Relaxed point defects in Zr9Hf3O23 (P1)

Each is one defect in a periodic cell, named by the atoms that it adds and removes. Nearby atoms may have rearranged, and its site needn't be the most stable one. Unless it was free, the lattice is the bulk crystal's, which may come from another functional.

One Zr vacancy (Hf9O69Zr26), relaxed in r2SCAN:
104
Lattice="-2.4279 6.5473 -8.505 -3.4909 -6.9822 -8.4946 -5.6017 -6.3393 17.0024" pbc="T T T"
Zr -5.444 -1.079 -15.447
O -5.348 -1.976 -13.486
O -6.915 -1.31 -11.194
O -3.937 -1.987 -10.903
O -5.19 1.445 -10.514
Zr -3.774 -0.047 -10.005
Zr -5.863 -2.686 -9.831
O -4.31 -4.192 -9.482
O -3.549 3.578 -9.262
O -7.794 -3.098 -9.239
O -5.563 -0.754 -9.181
O -3.32 0.955 -8.208
O -4.591 -6.453 -8.06
O -5.839 -3.212 -7.713
Zr -7.64 -4.109 -7.345
Zr -3.495 2.779 -7.268
Zr -4.286 -4.466 -7.212
O -6.16 -5.335 -6.134
O -3.32 -5.891 -5.894
O -3.85 -3.361 -5.518
O -8.234 -3.96 -5.294
O -4.078 2.628 -5.221
O -2.487 -0.72 -5.097
O -6.136 -1.829 -5.008
Zr -4.281 -1.704 -4.376
Hf -3.789 4.598 -4.353
Zr -2.855 -4.82 -4.215
Hf -7.913 -2.141 -4.229
Hf -6.72 -5.305 -4.112
Hf -2.575 1.448 -4.137
O -8.62 -6.245 -3.821
O -4.471 0.424 -3.775
O -4.768 -5.197 -3.571
O -2.569 -2.816 -3.357
O -2.814 3.177 -3.101
O -7.072 -3.633 -2.982
O -7.521 -1.088 -2.58
O -4.737 -1.822 -2.363
O -6.682 -6.256 -2.201
O -2.495 0.574 -2.207
O -10.115 -5.11 -2.021
O -5.913 1.655 -1.97
Zr -8.592 -6.554 -1.578
Zr -4.686 -6.135 -1.554
Zr -4.41 0.172 -1.554
Zr -3.128 -3.014 -1.277
Zr -6.548 -2.553 -1.272
O -5.006 -4.002 -0.912
O -8.502 -2.834 -0.707
O -6.246 -0.537 -0.489
O -3.382 -1.253 -0.284
O -7.63 -7.992 -0.235
O -8.201 -5.469 0.158
O -3.949 1.183 0.174
O -5.478 -6.224 0.41
O -3.041 -3.817 0.702
O -6.496 -2.817 0.875
Zr -8.427 -3.723 1.249
Hf -7.198 -6.804 1.358
Zr -4.912 -4.377 1.353
Hf -2.926 -0.25 1.47
Zr -6.787 -0.677 1.585
O -1.442 -1.625 1.976
O -9.091 -7.26 2.085
O -4.821 -0.594 2.085
O -6.941 -4.951 2.37
O -3.99 -5.624 2.615
O -8.728 -9.939 3.014
O -4.587 -3.174 3.036
O -9.043 -3.832 3.3
O -6.895 -7.448 3.381
O -6.833 -1.457 3.544
Zr -8.96 -8.177 4.015
Hf -8.758 -1.898 4.115
Zr -4.759 -1.44 4.057
Zr -3.575 -4.642 4.223
Zr -7.735 -11.359 4.274
Hf -7.457 -5.039 4.421
O -9.29 -6.071 4.695
O -5.492 -5.031 4.936
O -3.224 -2.585 5.125
O -7.427 -9.394 5.15
O -7.719 -3.309 5.363
O -8.339 -0.878 5.838
O -5.405 -1.539 6.114
O -7.386 -5.985 6.356
Zr -5.381 -5.859 6.881
Zr -7.266 -2.266 7.121
Zr -8.044 -9.537 7.207
Zr -3.833 -2.748 7.186
O -5.747 -3.736 7.572
O -6.991 -0.307 7.947
O -8.405 -7.827 8.37
O -5.986 -5.998 8.955
O -7.974 -10.43 9.175
O -3.75 -3.56 9.186
O -7.204 -2.545 9.351
Zr -5.651 -3.971 9.798
Hf -7.68 -6.676 9.861
O -6.305 -8.167 10.418
O -7.506 -4.741 10.815
O -4.625 -5.413 11.021
O -6.166 -4.869 13.336
Zr -6.107 -5.647 15.37
